Relaxed structures from a DFT study of these cases:
- Cu (Fm-3m)
- pseudomorphic Cu on bare TiN(100)

They can include metastable forms and reference structures, such as a clean host or a free molecule. Learned potentials proposed many of the starting structures, and made any amorphous part.

Whole layers (CuN8Ti8), relaxed in r2SCAN+rVV10 with the first 4 atoms held:
17
Lattice="2.4854 -1.6569 0 1.6569 2.4854 0 0 0 36.8" pbc="T T F"
Ti 0 0 2
N 2.071 0.414 2
N 0 0 4.112
Ti 2.071 0.414 4.112
Ti 0.002 -0.002 6.234
N 2.074 0.413 6.229
N 0.004 -0.003 8.326
Ti 2.076 0.411 8.357
Ti 0.006 -0.004 10.435
N 2.077 0.41 10.463
N 0.008 -0.005 12.557
Ti 2.079 0.409 12.56
Ti 0.009 -0.006 14.67
N 2.08 0.408 14.698
N 0.009 -0.006 16.77
Ti 2.08 0.408 16.764
Cu 0.009 -0.006 18.723

Whole layers (CuN8Ti8), relaxed in r2SCAN+rVV10 with the first 4 atoms held:
17
Lattice="2.4854 -1.6569 0 1.6569 2.4854 0 0 0 36.8" pbc="T T F"
Ti 0 0 2
N 2.071 0.414 2
N 0 0 4.112
Ti 2.071 0.414 4.112
Ti 0 0 6.239
N 2.071 0.414 6.228
N 0 0 8.331
Ti 2.071 0.414 8.354
Ti 0 0 10.437
N 2.071 0.414 10.467
N 0 0 12.553
Ti 2.071 0.414 12.575
Ti 0 0 14.683
N 2.071 0.414 14.71
N 0 0 16.764
Ti 2.071 0.414 16.783
Cu 2.073 0.413 19.377

Whole layers (CuN8Ti8), relaxed in r2SCAN+rVV10 with the first 4 atoms held:
17
Lattice="2.4854 -1.6569 0 1.6569 2.4854 0 0 0 36.8" pbc="T T F"
Ti 0 0 2
N 2.071 0.414 2
N 0 0 4.112
Ti 2.071 0.414 4.112
Ti 0 0 6.238
N 2.071 0.414 6.228
N 0 0 8.33
Ti 2.071 0.414 8.355
Ti 0 0 10.438
N 2.071 0.414 10.466
N 0 0 12.555
Ti 2.071 0.414 12.572
Ti 0 0 14.682
N 2.071 0.414 14.707
N 0 0 16.772
Ti 2.071 0.414 16.783
Cu 1.243 -0.828 19.049

Whole layers (CuN8Ti8), relaxed in PBEsol with the first 4 atoms held:
17
Lattice="2.4854 -1.6569 0 1.6569 2.4854 0 0 0 36.8" pbc="T T F"
Ti 0 0 2
N 2.071 0.414 2
N 0 0 4.112
Ti 2.071 0.414 4.112
Ti 0 0 6.217
N 2.071 0.414 6.212
N 0 0 8.295
Ti 2.071 0.414 8.325
Ti 0 0 10.391
N 2.071 0.414 10.417
N 0 0 12.497
Ti 2.071 0.414 12.5
Ti 0 0 14.594
N 2.071 0.414 14.621
N 0 0 16.688
Ti 2.071 0.414 16.658
Cu 0 0 18.614

Whole layers (CuN8Ti8), relaxed in rev-vdW-DF2 with the first 4 atoms held:
17
Lattice="2.4854 -1.6569 0 1.6569 2.4854 0 0 0 36.8" pbc="T T F"
Ti 0 0 2
N 2.071 0.414 2
N 0 0 4.112
Ti 2.071 0.414 4.112
Ti 0 0 6.239
N 2.071 0.414 6.234
N 0.001 0 8.334
Ti 2.072 0.414 8.367
Ti 0.001 -0.001 10.448
N 2.072 0.414 10.477
N 0.001 -0.001 12.573
Ti 2.072 0.414 12.58
Ti 0.001 -0.001 14.689
N 2.072 0.413 14.718
N 0.001 -0.001 16.807
Ti 2.072 0.413 16.774
Cu 0.002 -0.001 18.783

Whole layers (CuN8Ti8), relaxed in RPBE with the first 4 atoms held:
17
Lattice="2.4854 -1.6569 0 1.6569 2.4854 0 0 0 36.8" pbc="T T F"
Ti 0 0 2
N 2.071 0.414 2
N 0 0 4.112
Ti 2.071 0.414 4.112
Ti 0 0 6.275
N 2.071 0.414 6.271
N 2.485 -1.657 8.4
Ti 2.071 0.414 8.438
Ti 2.485 -1.657 10.543
N 2.071 0.414 10.578
N 2.485 -1.657 12.704
Ti 2.071 0.414 12.713
Ti 2.485 -1.657 14.854
N 2.071 0.414 14.882
N 2.485 -1.657 17.005
Ti 2.071 0.414 16.972
Cu 0.001 -0.001 19.039

Whole layers (Cu2N8Ti8), relaxed in r2SCAN+rVV10 with the first 4 atoms held:
18
Lattice="2.4854 -1.6569 0 1.6569 2.4854 0 0 0 36.8" pbc="T T F"
Ti 0 0 2
N 2.071 0.414 2
N 0 0 4.112
Ti 2.071 0.414 4.112
N 2.071 0.413 6.231
Ti 1.657 2.484 6.226
N 1.656 2.484 8.323
Ti 2.071 0.413 8.356
Ti 1.656 2.483 10.436
N 2.07 0.412 10.454
Ti 2.07 0.411 12.541
N 1.656 2.482 12.557
N 2.07 0.411 14.688
Ti 1.656 2.482 14.663
Ti 2.07 0.41 16.742
N 1.656 2.482 16.747
Cu 1.655 2.481 18.701
Cu 2.069 0.41 19.834

Whole layers (Cu2N8Ti8), relaxed in PBEsol with the first 4 atoms held:
18
Lattice="2.4854 -1.6569 0 1.6569 2.4854 0 0 0 36.8" pbc="T T F"
Ti 0 0 2
N 2.071 0.414 2
N 0 0 4.112
Ti 2.071 0.414 4.112
Ti 0 0 6.21
N 2.071 0.414 6.213
N 0 0 8.292
Ti 2.071 0.414 8.323
Ti 2.485 -1.657 10.39
N 2.071 0.414 10.409
N 2.485 -1.657 12.496
Ti 2.071 0.414 12.484
Ti 2.485 -1.657 14.587
N 2.07 0.415 14.611
Ti 2.07 0.415 16.642
N 2.484 -1.656 16.663
Cu 2.483 -1.656 18.596
Cu 2.069 0.415 19.739

Whole layers (Cu2N8Ti8), relaxed in rev-vdW-DF2 with the first 4 atoms held:
18
Lattice="2.4854 -1.6569 0 1.6569 2.4854 0 0 0 36.8" pbc="T T F"
Ti 0 0 2
N 2.071 0.414 2
N 0 0 4.112
Ti 2.071 0.414 4.112
Ti 0 0 6.231
N 2.071 0.414 6.235
N 0 0 8.332
Ti 2.071 0.414 8.365
Ti 0 0 10.448
N 2.071 0.414 10.469
N 0 0 12.573
Ti 2.071 0.414 12.564
Ti 0 0 14.682
N 2.071 0.414 14.706
N 0 0 16.789
Ti 2.071 0.414 16.75
Cu 0 0 18.755
Cu 2.071 0.414 19.955

Whole layers (Cu2N8Ti8), relaxed in RPBE with the first 4 atoms held:
18
Lattice="2.4854 -1.6569 0 1.6569 2.4854 0 0 0 36.8" pbc="T T F"
Ti 0 0 2
N 2.071 0.414 2
N 0 0 4.112
Ti 2.071 0.414 4.112
Ti 2.485 -1.657 6.268
N 2.071 0.414 6.273
N 2.485 -1.657 8.399
Ti 2.071 0.415 8.436
Ti 2.485 -1.656 10.544
N 2.07 0.415 10.572
N 2.484 -1.656 12.704
Ti 2.07 0.415 12.7
Ti 2.484 -1.656 14.845
N 2.07 0.415 14.871
Ti 2.07 0.415 16.934
N 2.484 -1.656 17.002
Cu 2.484 -1.656 19.01
Cu 2.07 0.415 20.299

Whole layers (Cu3N8Ti8), relaxed in r2SCAN+rVV10 with the first 4 atoms held:
19
Lattice="2.4854 -1.6569 0 1.6569 2.4854 0 0 0 36.8" pbc="T T F"
Ti 0 0 2
N 2.071 0.414 2
N 0 0 4.112
Ti 2.071 0.414 4.112
Ti 0.001 0 6.229
N 2.072 0.414 6.23
N 0.002 0 8.327
Ti 2.073 0.414 8.355
Ti 0.003 0 10.444
N 2.074 0.415 10.454
Ti 2.075 0.415 12.543
N 0.003 0.001 12.562
Ti 0.004 0.001 14.666
N 2.075 0.415 14.697
N 0.004 0.001 16.746
Ti 2.076 0.415 16.78
Cu 0.007 0.001 18.698
Cu 2.078 0.415 19.982
Cu 0.007 0 21.219

Whole layers (Cu3N8Ti8), relaxed in PBEsol with the first 4 atoms held:
19
Lattice="2.4854 -1.6569 0 1.6569 2.4854 0 0 0 36.8" pbc="T T F"
Ti 0 0 2
N 2.071 0.414 2
N 0 0 4.112
Ti 2.071 0.414 4.112
Ti 0 0 6.211
N 2.071 0.414 6.213
N 0 0 8.294
Ti 2.071 0.414 8.323
Ti 0 0 10.396
N 2.071 0.414 10.408
Ti 2.071 0.414 12.484
N 1.657 2.485 12.499
N 2.071 0.414 14.617
Ti 1.657 2.485 14.589
Ti 2.071 0.414 16.669
N 4.142 0.828 16.663
Cu 4.142 0.828 18.593
Cu 2.071 0.414 19.887
Cu 4.142 0.828 21.115

Whole layers (Cu3N8Ti8), relaxed in rev-vdW-DF2 with the first 4 atoms held:
19
Lattice="2.4854 -1.6569 0 1.6569 2.4854 0 0 0 36.8" pbc="T T F"
Ti 0 0 2
N 2.071 0.414 2
N 0 0 4.112
Ti 2.071 0.414 4.112
N 2.071 0.414 6.235
Ti 4.142 0.828 6.233
N 4.141 0.828 8.333
Ti 2.07 0.414 8.365
N 2.069 0.414 10.468
Ti 4.141 0.828 10.453
Ti 2.069 0.414 12.562
N 4.14 0.828 12.577
N 2.068 0.414 14.713
Ti 4.14 0.828 14.687
Ti 2.068 0.414 16.783
N 4.139 0.828 16.782
Cu 4.14 0.828 18.75
Cu 2.068 0.414 20.076
Cu 4.139 0.828 21.36

Whole layers (Cu3N8Ti8), relaxed in RPBE with the first 4 atoms held:
19
Lattice="2.4854 -1.6569 0 1.6569 2.4854 0 0 0 36.8" pbc="T T F"
Ti 0 0 2
N 2.071 0.414 2
N 0 0 4.112
Ti 2.071 0.414 4.112
Ti 0.001 0 6.271
N 2.072 0.415 6.273
N 0.001 0.001 8.402
Ti 2.072 0.415 8.437
Ti 0.002 0.001 10.552
N 2.073 0.415 10.573
N 0.002 0.001 12.711
Ti 2.074 0.415 12.699
Ti 0.003 0.001 14.856
N 2.074 0.415 14.881
N 0.004 0.001 16.993
Ti 2.075 0.415 16.977
Cu 0.003 0.001 19.008
Cu 2.074 0.415 20.415
Cu 0.003 0.001 21.767
